Orthorhombic Ba2OBr2 from first principles

The formula and the starting structure were drawn at random, so another structure may well be more stable.

Method
Structure relaxed by PBE in the program VASP. Also run on that structure: the hybrid HSE06@PBE (GPAW) and r2SCAN (VASP). Relaxed separately: the machine-learned potential MACE-MPA-0+D3(BJ).

A machine-learned potential finds that this structure, once disturbed, distorts and gains at least 23 meV per atom. The formation energy's elemental references include the Br2 molecule.

Properties
Band gap (eV): PBE gives 2.90, HSE06@PBE gives 4.42, r2SCAN gives 3.30
Formation energy (eV/atom): PBE gives −2.315, MACE-MPA-0+D3(BJ) gives −2.544
Volume per atom (Å³): PBE gives 32.05, MACE-MPA-0+D3(BJ) gives 30.73
Mean static permittivity: PBE gives 13.3
Harmonic-mean electron mass (m_e): PBE gives 0.621, r2SCAN gives 0.608
Mean electronic permittivity: PBE gives 3.67
Highest TO phonon at Γ (cm⁻¹): PBE gives 349, MACE-MPA-0+D3(BJ) gives 361

In PBE the gap is indirect; the valence edge is mainly O p; the conduction edge is mainly Ba d.

Stability
At 0 K, PBE finds a vibration that is very soft or unstable.

Structure
The crystal is orthorhombic, Cmmm (No. 65), with a = 5.641 Å, b = 15.032 Å, c = 3.780 Å. Its sites are O 2b (0, 1/2, 0); Br 4i (0, 0.1707, 0); Ba 4j (0, 0.3804, 1/2). Ba has 6 Br at 3.48 to 3.68 and 2 O at 2.61 Å.

Computing times, on virtual CPUs of a shared server
Method | k-points | One run
PBE (VASP) | 5×5×7 | not given
r2SCAN (VASP) | 5×5×7 | not given
HSE06@PBE (GPAW) | 3×3×4 | 2.6 min on 2 CPUs
MACE-MPA-0+D3(BJ) | n/a | under 1 s on 1 CPU
One run is the wall time to compute the 5-atom cell from scratch, at fixed geometry with those k-points, plus any analysis of its bands, orbitals and charges, which differs between methods.